Relaxed structures: I-42d AgAlSe2(101) on Pbam PbZrO3(001)

2 cells of AgAlSe2(101) on 1 of PbZrO3(001), with [010] along [100]; the film is strained by −1.6% and −4.9% in the plane and +3.3% along its normal. The learned potential PET-MAD placed the film on the substrate, for up to three pairs of terminations. DFT then relaxed up to 6 Å on each side of the interface, with the rest of the substrate held and the rest of the film rigid, and the same atoms of each slab alone.

The strained slab of I-42d AgAlSe2(101) alone (16 Ag, 16 Al and 32 Se atoms), relaxed in r2SCAN+rVV10:
64
Lattice="5.8805 0 0 0 11.8044 0 0 0 33.6" pbc="T T F"
Se 0.866 3.807 6.642
Se 3.806 9.709 6.642
Se 3.77 1.685 7.47
Se 0.83 7.587 7.47
Al 1.884 5.536 7.734
Al 4.824 11.437 7.734
Al 5.194 3.361 8.343
Al 2.255 9.263 8.343
Se 3.872 5.305 8.915
Se 0.931 11.207 8.914
Ag 2.559 1.416 9.755
Ag 5.499 7.318 9.755
Se 0.503 2.967 10.399
Se 3.443 8.869 10.399
Ag 2.345 4.775 10.957
Ag 5.285 10.677 10.957
Se 3.714 0.794 11.996
Se 0.774 6.696 11.996
Al 5.206 2.575 12.423
Al 2.265 8.477 12.423
Se 3.867 4.392 13.115
Se 0.927 10.295 13.115
Al 2.263 0.307 13.815
Al 5.204 6.209 13.815
Se 0.777 2.091 14.243
Se 3.718 7.994 14.243
Ag 2.356 3.967 15.215
Ag 5.296 9.869 15.215
Se 0.531 5.761 15.822
Se 3.471 11.663 15.822
Ag 5.293 1.657 16.427
Ag 2.352 7.559 16.427
Se 3.714 3.532 17.404
Se 0.774 9.434 17.404
Al 5.206 5.313 17.831
Al 2.265 11.215 17.831
Se 0.927 1.228 18.523
Se 3.867 7.13 18.523
Al 2.263 3.044 19.223
Al 5.204 8.947 19.223
Se 0.777 4.829 19.651
Se 3.718 10.731 19.651
Ag 5.296 0.803 20.623
Ag 2.356 6.705 20.623
Se 3.471 2.596 21.23
Se 0.531 8.498 21.23
Ag 5.293 4.395 21.835
Ag 2.352 10.297 21.835
Se 0.765 0.381 22.825
Se 3.705 6.283 22.825
Al 2.236 2.183 23.222
Al 5.177 8.085 23.222
Se 0.941 4.045 23.945
Se 3.881 9.947 23.945
Al 2.324 5.826 24.747
Al 5.265 11.728 24.747
Se 3.831 1.85 24.96
Se 0.891 7.752 24.96
Ag 4.896 4.162 25.674
Ag 1.955 10.064 25.674
Ag 1.933 1.016 26.32
Ag 4.874 6.918 26.32
Se 3.039 5.41 26.953
Se 0.099 11.312 26.953

The interface (16 Ag, 16 Al, 72 O, 24 Pb, 32 Se and 24 Zr atoms), relaxed in r2SCAN+rVV10:
184
Lattice="5.8805 0 0 0 11.8044 0 0 0 60.48" pbc="T T F"
Pb 1.123 1.361 7.778
Pb 4.069 4.543 7.786
Pb 1.805 7.257 7.793
Pb 4.75 10.448 7.792
O 4.814 0.945 7.916
O 1.878 4.953 7.917
O 3.997 6.843 7.919
O 1.06 10.867 7.918
O 0.334 2.697 9.598
O 3.272 3.201 9.596
O 2.614 8.608 9.598
O 5.556 9.095 9.593
Zr 4.384 1.483 9.883
Zr 1.443 4.419 9.884
Zr 4.435 7.383 9.882
Zr 1.496 10.324 9.883
O 5.875 5.896 9.951
O 2.944 11.802 9.954
O 2.935 5.903 10.421
O 5.878 11.8 10.423
O 4.551 1.85 11.946
O 1.608 4.05 11.946
O 4.275 7.749 11.945
O 1.337 9.956 11.946
Pb 1.174 1.439 11.958
Pb 4.113 4.468 11.958
Pb 1.763 7.347 11.96
Pb 4.701 10.369 11.96
O 0 0 13.61
O 2.94 5.902 13.61
O 2.94 0 13.817
O 0 5.902 13.817
Zr 4.36 1.469 13.997
Zr 1.42 4.433 13.997
Zr 4.46 7.371 13.997
Zr 1.52 10.335 13.997
O 0.182 2.816 14.262
O 3.122 3.086 14.262
O 2.759 8.718 14.262
O 5.699 8.989 14.262
O 4.705 1.11 16.048
Pb 1.231 1.52 16.048
Pb 4.172 4.382 16.048
O 1.764 4.792 16.048
O 4.116 7.013 16.048
Pb 1.709 7.422 16.048
Pb 4.649 10.284 16.048
O 1.176 10.694 16.048
O 0.182 2.816 17.834
O 3.122 3.086 17.834
O 2.759 8.718 17.834
O 5.699 8.989 17.834
Zr 4.36 1.469 18.1
Zr 1.42 4.433 18.1
Zr 4.46 7.371 18.1
Zr 1.52 10.335 18.1
O 2.94 0 18.28
O 0 5.902 18.28
O 0 0 18.487
O 2.94 5.902 18.487
Pb 1.189 1.45 20.145
O 4.562 1.858 20.145
O 1.622 4.045 20.145
Pb 4.129 4.452 20.145
Pb 1.752 7.352 20.145
O 4.259 7.76 20.145
O 1.319 9.947 20.145
Pb 4.692 10.354 20.145
O 0 0 21.803
O 2.94 5.902 21.803
O 2.94 0 22.01
O 0 5.902 22.01
Zr 4.36 1.469 22.19
Zr 1.42 4.433 22.19
Zr 4.46 7.371 22.19
Zr 1.52 10.335 22.19
O 0.182 2.816 22.455
O 3.122 3.086 22.455
O 2.759 8.718 22.455
O 5.699 8.989 22.455
O 4.705 1.11 24.241
Pb 1.231 1.52 24.241
Pb 4.172 4.382 24.241
O 1.764 4.792 24.241
O 4.116 7.013 24.241
Pb 1.709 7.422 24.241
Pb 4.649 10.284 24.241
O 1.176 10.694 24.241
O 0.15 2.862 25.923
O 2.8 8.767 25.921
O 3.068 3.055 26.05
O 5.731 8.967 26.087
Zr 4.393 1.497 26.275
Zr 1.42 4.443 26.294
Zr 4.41 7.394 26.283
Zr 1.506 10.341 26.288
O 5.789 5.876 26.474
O 3.03 11.769 26.466
O 0.084 0.041 26.66
O 2.852 5.954 26.679
Pb 1.272 1.442 28.277
O 4.734 1.922 28.312
Pb 1.633 7.308 28.346
O 1.758 9.961 28.346
Pb 4.388 10.397 28.343
O 1.238 4.067 28.37
Pb 4.345 4.545 28.381
O 4.12 7.822 28.361
O 5.715 5.848 29.805
O 3.028 11.77 29.938
O 0.115 0.111 29.953
O 2.845 5.969 29.968
O 5.819 8.982 30.215
Zr 4.265 1.505 30.256
O 2.937 3.019 30.284
Zr 1.47 4.471 30.32
Zr 4.523 7.429 30.3
Zr 1.404 10.412 30.279
O 0.015 3.063 31.148
O 2.931 8.746 31.079
Se 0.8 6.706 32.485
Al 2.342 8.528 32.726
Al 5.372 2.935 32.833
Se 4.246 0.82 32.857
Se 3.819 4.701 33.224
Se 1.08 10.534 33.188
Al 2.321 0.551 34.185
Al 5.156 6.355 34.249
Se 1.001 2.47 34.635
Se 3.821 8.286 34.57
Ag 5.516 10.181 35.437
Ag 2.635 4.406 35.509
Se 3.509 0.022 36.191
Se 0.562 5.957 36.196
Ag 5.335 1.882 36.682
Ag 2.396 7.804 36.712
Se 3.73 3.788 37.754
Se 0.79 9.69 37.754
Al 5.222 5.569 38.181
Al 2.281 11.471 38.181
Se 0.943 1.484 38.873
Se 3.884 7.386 38.873
Al 2.279 3.3 39.573
Al 5.22 9.203 39.573
Se 0.794 5.085 40.001
Se 3.734 10.987 40.001
Ag 5.312 1.059 40.973
Ag 2.372 6.961 40.973
Se 3.487 2.852 41.58
Se 0.547 8.754 41.58
Ag 5.309 4.651 42.185
Ag 2.369 10.553 42.185
Se 0.79 0.623 43.162
Se 3.73 6.525 43.162
Al 2.281 2.405 43.589
Al 5.222 8.307 43.589
Se 0.943 4.222 44.281
Se 3.884 10.124 44.281
Al 5.22 0.136 44.981
Al 2.279 6.038 44.981
Se 3.734 1.921 45.409
Se 0.794 7.823 45.409
Ag 5.312 3.797 46.381
Ag 2.372 9.699 46.381
Se 3.487 5.59 46.988
Se 0.547 11.492 46.988
Ag 2.369 1.487 47.593
Ag 5.309 7.389 47.593
Se 0.781 3.375 48.583
Se 3.722 9.277 48.583
Al 2.253 5.176 48.98
Al 5.193 11.079 48.98
Se 3.898 1.137 49.703
Se 0.957 7.039 49.703
Al 5.281 2.917 50.505
Al 2.341 8.819 50.505
Se 3.847 4.843 50.718
Se 0.907 10.746 50.718
Ag 1.972 1.253 51.432
Ag 4.912 7.156 51.432
Ag 1.95 4.01 52.078
Ag 4.89 9.912 52.078
Se 0.115 2.502 52.711
Se 3.055 8.404 52.711

The interface (16 Ag, 16 Al, 72 O, 24 Pb, 32 Se and 24 Zr atoms), relaxed in r2SCAN+rVV10:
184
Lattice="5.8805 0 0 0 11.8044 0 0 0 60.48" pbc="T T F"
Pb 0.816 1.592 7.689
Pb 3.758 4.315 7.688
Pb 1.85 7.668 8.031
O 4.185 7.847 7.993
O 1.24 9.854 7.992
Pb 4.792 10.034 8.026
O 4.606 2.264 8.155
O 1.671 3.641 8.155
O 0.28 0.316 9.582
O 3.228 5.578 9.588
O 0.258 6.092 9.824
O 3.192 11.617 9.82
Zr 4.489 7.271 9.958
Zr 1.544 10.436 9.957
Zr 4.364 1.495 10.093
Zr 1.427 4.406 10.092
O 2.529 8.52 10.098
O 5.467 9.186 10.097
O 2.973 2.888 10.599
O 0.034 3.013 10.597
O 4.12 7.146 12.022
O 1.182 10.557 12.021
O 4.71 1.018 12.101
Pb 1.242 1.542 12.08
Pb 4.179 4.365 12.08
O 1.774 4.884 12.103
Pb 1.685 7.46 12.09
Pb 4.629 10.252 12.092
O 0.182 2.816 13.864
O 3.122 3.086 13.864
O 2.759 8.718 13.864
O 5.699 8.989 13.864
Zr 4.36 1.469 14.129
Zr 1.42 4.433 14.129
Zr 4.46 7.371 14.129
Zr 1.52 10.335 14.129
O 2.94 0 14.309
O 0 5.902 14.309
O 0 0 14.516
O 2.94 5.902 14.516
Pb 1.189 1.45 16.174
O 4.562 1.858 16.174
O 1.622 4.045 16.174
Pb 4.129 4.452 16.174
Pb 1.752 7.352 16.174
O 4.259 7.76 16.174
O 1.319 9.947 16.174
Pb 4.692 10.354 16.174
O 0 0 17.832
O 2.94 5.902 17.832
O 2.94 0 18.039
O 0 5.902 18.039
Zr 4.36 1.469 18.219
Zr 1.42 4.433 18.219
Zr 4.46 7.371 18.219
Zr 1.52 10.335 18.219
O 0.182 2.816 18.485
O 3.122 3.086 18.485
O 2.759 8.718 18.485
O 5.699 8.989 18.485
O 4.705 1.11 20.271
Pb 1.231 1.52 20.271
Pb 4.172 4.382 20.271
O 1.764 4.792 20.271
O 4.116 7.013 20.271
Pb 1.709 7.422 20.271
Pb 4.649 10.284 20.271
O 1.176 10.694 20.271
O 0.182 2.816 22.056
O 3.122 3.086 22.056
O 2.759 8.718 22.056
O 5.699 8.989 22.056
Zr 4.36 1.469 22.322
Zr 1.42 4.433 22.322
Zr 4.46 7.371 22.322
Zr 1.52 10.335 22.322
O 2.94 0 22.502
O 0 5.902 22.502
O 0 0 22.709
O 2.94 5.902 22.709
Pb 1.189 1.45 24.367
O 4.562 1.858 24.367
O 1.622 4.045 24.367
Pb 4.129 4.452 24.367
Pb 1.752 7.352 24.367
O 4.259 7.76 24.367
O 1.319 9.947 24.367
Pb 4.692 10.354 24.367
O 0 0 26.025
O 2.94 5.902 26.025
O 2.951 0.003 26.129
O 0.008 5.912 26.16
Zr 4.373 1.465 26.402
Zr 1.416 4.45 26.42
Zr 4.443 7.349 26.414
Zr 1.53 10.362 26.39
O 0.126 2.857 26.712
O 3.061 3.03 26.733
O 2.828 8.784 26.725
O 5.772 8.94 26.739
O 1.343 10.804 28.444
O 4.545 1.04 28.47
Pb 1.42 1.709 28.518
O 1.638 4.75 28.495
O 4.282 7.015 28.47
Pb 1.47 7.514 28.518
Pb 4.495 10.135 28.456
Pb 4.253 4.301 28.58
O 2.817 8.805 30.039
O 5.847 8.882 30.001
O 0.019 2.947 30.099
O 3.022 2.942 30.091
Zr 1.467 10.409 30.346
Zr 4.448 1.389 30.386
Zr 4.341 7.364 30.437
Zr 1.443 4.473 30.493
O 0.065 5.971 30.715
O 2.952 11.793 30.784
O 3.033 5.836 30.864
O 0.027 11.801 30.882
Ag 0.226 6.776 32.85
Se 4.54 8.913 32.851
Ag 2.496 0.633 32.956
Se 1.775 3.192 32.971
Ag 3.624 5.163 33.031
Ag 0.015 11.077 33.155
Se 4.797 1.259 34.452
Se 2.019 6.882 34.663
Al 0.469 3.036 34.885
Al 3.375 8.806 34.871
Se 1.981 10.758 35.196
Se 4.889 4.864 35.352
Al 3.284 0.721 36.206
Al 0.299 6.655 36.261
Se 1.837 2.513 36.757
Se 4.8 8.517 36.759
Ag 3.488 4.461 37.547
Ag 0.639 10.459 37.5
Se 4.451 0.221 38.226
Se 1.511 6.123 38.226
Ag 0.393 2.02 38.831
Ag 3.333 7.922 38.831
Se 4.695 3.894 39.808
Se 1.755 9.797 39.808
Al 0.306 5.676 40.235
Al 3.246 11.578 40.235
Se 1.908 1.591 40.927
Se 4.848 7.493 40.927
Al 3.244 3.407 41.627
Al 0.303 9.309 41.627
Se 1.758 5.192 42.055
Se 4.698 11.094 42.055
Ag 0.396 1.166 43.027
Ag 3.337 7.068 43.027
Se 4.451 2.959 43.634
Se 1.511 8.861 43.634
Ag 0.393 4.758 44.239
Ag 3.333 10.66 44.239
Se 1.755 0.73 45.216
Se 4.695 6.632 45.216
Al 3.246 2.511 45.643
Al 0.306 8.414 45.643
Se 1.908 4.329 46.335
Se 4.848 10.231 46.335
Al 0.303 0.243 47.035
Al 3.244 6.145 47.035
Se 4.698 2.028 47.463
Se 1.758 7.93 47.463
Ag 0.372 3.948 48.475
Ag 3.312 9.85 48.475
Se 4.429 5.756 49.049
Se 1.489 11.658 49.049
Ag 3.505 1.442 49.695
Ag 0.565 7.344 49.695
Se 1.894 3.431 50.529
Se 4.834 9.333 50.529
Al 3.235 5.361 51.112
Al 0.295 11.263 51.112
Al 5.793 3.182 51.72
Al 2.853 9.084 51.72
Se 4.741 1.131 51.97
Se 1.801 7.033 51.97
Se 4.785 4.915 52.812
Se 1.845 10.818 52.812

The strained slab of I-42d AgAlSe2(101) alone (16 Ag, 16 Al and 32 Se atoms), relaxed in r2SCAN+rVV10:
64
Lattice="5.8805 0 0 0 11.8044 0 0 0 33.6" pbc="T T F"
Se 1.083 3.304 6.637
Se 4.024 9.207 6.636
Ag 2.954 1.825 7.25
Ag 0.014 7.728 7.25
Ag 2.959 4.572 7.89
Ag 0.019 10.474 7.89
Se 4.813 0.965 8.638
Se 1.873 6.867 8.638
Al 0.364 2.892 8.839
Al 3.305 8.794 8.839
Se 4.869 4.675 9.643
Se 1.928 10.577 9.643
Al 3.219 0.631 10.379
Al 0.279 6.534 10.379
Se 1.747 2.436 10.762
Se 4.687 8.338 10.762
Ag 3.352 4.315 11.766
Ag 0.411 10.217 11.766
Se 4.461 0.225 12.37
Se 1.521 6.127 12.37
Ag 0.402 2.024 12.975
Ag 3.342 7.926 12.975
Se 4.704 3.898 13.952
Se 1.764 9.801 13.952
Al 0.315 5.68 14.379
Al 3.255 11.582 14.379
Se 1.917 1.595 15.071
Se 4.858 7.497 15.071
Al 3.253 3.411 15.771
Al 0.313 9.313 15.771
Se 1.768 5.196 16.199
Se 4.708 11.098 16.199
Ag 0.406 1.17 17.171
Ag 3.346 7.072 17.171
Se 4.461 2.963 17.778
Se 1.521 8.865 17.778
Ag 0.402 4.762 18.383
Ag 3.342 10.664 18.383
Se 1.764 0.734 19.36
Se 4.704 6.636 19.36
Al 3.255 2.516 19.787
Al 0.315 8.418 19.787
Se 1.917 4.333 20.479
Se 4.858 10.235 20.479
Al 0.313 0.247 21.179
Al 3.253 6.149 21.179
Se 4.708 2.032 21.607
Se 1.768 7.934 21.607
Ag 0.382 3.952 22.618
Ag 3.322 9.854 22.618
Se 4.439 5.76 23.192
Se 1.498 11.662 23.192
Ag 3.515 1.446 23.838
Ag 0.575 7.348 23.838
Se 1.904 3.435 24.672
Se 4.844 9.337 24.672
Al 3.245 5.365 25.256
Al 0.304 11.267 25.256
Al 5.802 3.186 25.863
Al 2.862 9.088 25.863
Se 4.751 1.135 26.113
Se 1.811 7.037 26.113
Se 4.795 4.919 26.956
Se 1.855 10.822 26.956
